Relaxed point defects in Mo (Im-3m)

Each is one defect in a periodic cell, named by the atoms that it adds and removes. Nearby atoms may have rearranged, and its site needn't be the most stable one. Unless it was free, the lattice is the bulk crystal's, which may come from another functional.

Cu in place of one Mo atom (CuMo53), relaxed in r2SCAN:
54
Lattice="0 0 -9.4528 0 9.4528 0 9.4528 0 0" pbc="T T T"
Cu 0.004 0.002 -9.451
Mo 3.116 0.003 -9.451
Mo 6.347 0.003 -9.451
Mo 0.005 3.114 -9.451
Mo 3.154 3.152 -9.451
Mo 6.308 3.153 -9.451
Mo 0.005 6.345 -9.451
Mo 3.155 6.306 -9.451
Mo 6.308 6.306 -9.451
Mo 1.589 1.587 -7.867
Mo 4.731 1.578 -7.875
Mo 7.873 1.587 -7.867
Mo 1.58 4.729 -7.875
Mo 4.731 4.729 -7.881
Mo 7.882 4.729 -7.875
Mo 1.589 7.871 -7.867
Mo 4.731 7.88 -7.875
Mo 7.873 7.871 -7.866
Mo 0.005 0.003 -6.34
Mo 3.154 0.003 -6.302
Mo 6.308 0.003 -6.301
Mo 0.005 3.152 -6.302
Mo 3.158 3.156 -6.298
Mo 6.304 3.156 -6.298
Mo 0.005 6.306 -6.301
Mo 3.158 6.302 -6.298
Mo 6.304 6.302 -6.298
Mo 1.58 1.578 -4.725
Mo 4.731 1.573 -4.725
Mo 7.882 1.578 -4.725
Mo 1.575 4.729 -4.725
Mo 4.73 4.729 -4.725
Mo 7.886 4.729 -4.725
Mo 1.58 7.88 -4.725
Mo 4.731 7.884 -4.725
Mo 7.881 7.88 -4.725
Mo 3.158 3.156 -3.152
Mo 6.304 3.156 -3.152
Mo 3.158 6.302 -3.152
Mo 6.304 6.302 -3.152
Mo 0.005 0.003 -3.109
Mo 3.155 0.003 -3.148
Mo 6.308 0.003 -3.148
Mo 0.005 3.152 -3.148
Mo 0.005 6.306 -3.148
Mo 1.589 1.587 -1.583
Mo 4.731 1.578 -1.574
Mo 7.873 1.587 -1.583
Mo 1.58 4.729 -1.574
Mo 4.731 4.729 -1.57
Mo 7.881 4.729 -1.574
Mo 1.589 7.871 -1.583
Mo 4.731 7.88 -1.574
Mo 7.873 7.871 -1.583
